Computed properties of Fr3RbCu4 (Pmmm)

This crystal was built from Fr3RbAu4 (Pmmm; itself a constructed crystal) by replacing Au by Cu.

The geometry is from r2SCAN (our DFT code, 500 eV cutoff) under symmetry constraints. Values from the hybrid HSE06 (our DFT code), PBEsol (our DFT code) and the machine-learned potential PET-MAD-S 1.6 follow a separate relaxation.

Computing times, on virtual CPUs of a shared AMD EPYC server
Method | k-points | One run
r2SCAN (our DFT code) | 9×6×3 | 2.9 min on 1 CPU
PBEsol (our DFT code) | 9×6×3 | 2 min on 1 CPU
r2SCAN+SOC (our DFT code) | 9×6×3 | 69 s on 6 CPUs
TASK (VASP) | 9×6×3 | not given
HSE12+SOC (our DFT code) | 5×4×2 | 9.8 min on 12 CPUs
HSE06 (our DFT code) | 9×6×3 | 71 s on 12 CPUs
PET-MAD-S 1.6 | n/a | under 1 s on 1 CPU
One run is the wall time to compute the 8-atom cell from scratch, at fixed geometry with those k-points, plus any analysis of its bands, orbitals and charges, which differs between methods.

The crystal is orthorhombic (Pmmm). Its primitive cell in JSON:
{"lattice_angstrom": [[4.3058, 0.0, 0.0], [0.0, 6.1046, 0.0], [0.0, 0.0, 12.1856]], "species": ["Rb", "Cu", "Cu", "Cu", "Cu", "Fr", "Fr", "Fr"], "fractional": [[0.0, 0.0, 0.5], [0.5, 0.5, 0.0], [0.5, 0.5, 0.5], [0.5, 0.0, 0.2591], [0.5, 0.0, 0.7409], [0.0, 0.0, 0.0], [0.0, 0.5, 0.2517], [0.0, 0.5, 0.7483]]}

Property | r2SCAN | HSE06 | PBEsol | PET-MAD-S 1.6
Formation energy (eV/atom) | 0.587 | 0.466 | 0.647 | 0.605
Volume per atom (Å³) | 40.04 | 43.56 | 35.85 | 40.16
Bulk modulus (GPa) | 9 | n/a | 11 | 12
Shear modulus (GPa) | 6 | n/a | 7 | 5
Debye temperature from elasticity (K) | 105 | n/a | 109 | 98
Highest TO phonon at Γ (cm⁻¹) | n/a | 66 | 79 | 74

It has no band gap in r2SCAN. It has none in HSE06 either. TASK in the program VASP disagrees on the band gap, giving 0.78 eV.

At 0 K, PBEsol finds a vibration that is very soft or unstable, though HSE06 finds no imaginary vibration at the zone centre. In r2SCAN it is unstable against its elements.